Relaxed crystal structures

Mg3MoO6 (R3), relaxed in r2SCAN:
{"group": "R3", "cell": {"a": 5.125, "c": 13.8}, "sites": [["Mg", "3a", 0, 0, 0], ["Mg", "3a", 0, 0, 0.2163], ["Mg", "3a", 0, 0, 0.505], ["Mo", "3a", 0, 0, 0.7085], ["O", "9b", 0.034, 0.3337, 0.7737], ["O", "9b", 0.0453, 0.6736, 0.2799]]}

Mg3MoO6 (R-3), relaxed in r2SCAN:
{"group": "R-3", "cell": {"a": 8.607, "c": 10.114}, "sites": [["Mg", "18f", 0.0429, 0.2701, 0.2063], ["Mo", "3a", 0, 0, 0], ["Mo", "3b", 0, 0, 0.5], ["O", "18f", 0.0241, 0.1975, 0.3971], ["O", "18f", 0.1865, 0.1652, 0.1139]]}

Sc3AlO6 (R-3), relaxed in r2SCAN:
{"group": "R-3", "cell": {"a": 8.681, "c": 10.098}, "sites": [["Sc", "18f", 0.0423, 0.2679, 0.205], ["Al", "3a", 0, 0, 0], ["Al", "3b", 0, 0, 0.5], ["O", "18f", 0.0269, 0.1846, 0.8843], ["O", "18f", 0.0263, 0.202, 0.4011]]}

Sc3AlO6 (Ia-3), relaxed in r2SCAN:
{"group": "Ia-3", "cell": {"a": 9.603}, "sites": [["Al", "8a", 0, 0, 0], ["Sc", "24d", 0.2894, 0, 0.25], ["O", "48e", 0.0862, 0.1338, 0.6283]]}

Sm3ErO6 (R-3), relaxed in r2SCAN:
{"group": "R-3", "cell": {"a": 9.795, "c": 11.423}, "sites": [["Sm", "18f", 0.0391, 0.2661, 0.2086], ["Er", "3a", 0, 0, 0], ["Er", "3b", 0, 0, 0.5], ["O", "18f", 0.0278, 0.1858, 0.875], ["O", "18f", 0.0274, 0.2139, 0.4044]]}

Sm3ErO6 (Ia-3), relaxed in r2SCAN:
{"group": "Ia-3", "cell": {"a": 10.816}, "sites": [["Er", "8a", 0, 0, 0], ["Sm", "24d", 0.2831, 0, 0.25], ["O", "48e", 0.0959, 0.1375, 0.6274]]}
